Cubic Ba2IrN6 from first principles

This crystal was built from Ba2IrO6 (Fm-3m; itself a constructed crystal) by replacing O by N.

How was it computed?
We optimised the atoms and lattice with plane-wave r2SCAN in our DFT code, keeping the symmetry. For comparison we relaxed it with the hybrid HSE06 (our DFT code) and PBEsol (VASP).

Computing times, on virtual CPUs of a shared AMD EPYC server
Method | k-points | One run
r2SCAN (our DFT code) | 6×6×6 | 20 s on 1 CPU
r2SCAN (VASP) | 6×6×6 | not given
PBEsol (VASP) | 6×6×6 | not given
SCAN (VASP) | 6×6×6 | not given
MS-PBEl (VASP) | 6×6×6 | not given
HSE06 (our DFT code) | 6×6×6 | 59 s on 4 CPUs
RPA@r2SCAN (VASP) | n/a | not given
One run is the wall time to compute the 9-atom cell from scratch, at fixed geometry with those k-points, plus any analysis of its bands, orbitals and charges, which differs between methods. The RPA's time for a cell covers about twenty starts of its program, on the primitive cell and several k-meshes, which count as one run.

A machine-learned potential finds that this structure, once disturbed, distorts and gains at least 994 meV per atom. HSE06 tends to make a metal's bands too wide and its moments too large, so a GGA is often nearer to measurement. The density of states is a broadened average over interpolated bands, and can be 20% or more from the value at the Fermi level itself.

Where are the atoms?
data_Ba2IrN6
_symmetry_space_group_name_H-M 'Fm-3m'
_symmetry_Int_Tables_number 225
_cell_length_a 8.172
_cell_length_b 8.172
_cell_length_c 8.172
_cell_angle_alpha 90
_cell_angle_beta 90
_cell_angle_gamma 90
loop_
_atom_site_label
_atom_site_fract_x
_atom_site_fract_y
_atom_site_fract_z
N1 0 0 0.2369
Ba1 0.25 0.25 0.25
Ir1 0 0 0

What is known of its stability?
At 0 K, HSE06 finds it unstable, with imaginary vibration at the zone centre (down to 681i cm⁻¹). In r2SCAN it is unstable against its elements. The RPA's numerical error is about 5 meV per atom in a crystal with a clear gap and 15 in one without, or at times three times that, so it doesn't resolve smaller differences. In RPA@r2SCAN (VASP), at the r2SCAN geometry, this crystal's formation energy from the elements is 1.194 eV/atom.

What does the calculation predict?
Formation energy (eV/atom): r2SCAN gives 1.180, HSE06 gives 1.685, PBEsol gives 1.039
Volume per atom (Å³): r2SCAN gives 15.16, HSE06 gives 14.99, PBEsol gives 14.13
Density of states at E_F (states/eV per atom): r2SCAN gives 1.23, HSE06 gives 1.02, PBEsol gives 1.04
Highest phonon at Γ (cm⁻¹): HSE06 gives 617

It has no band gap in r2SCAN, and the states at the Fermi level are mainly N p. It has none in HSE06 either. The machine-learned potential MACE-MPA-0 disagrees on the volume per atom, giving 18.66 Å³.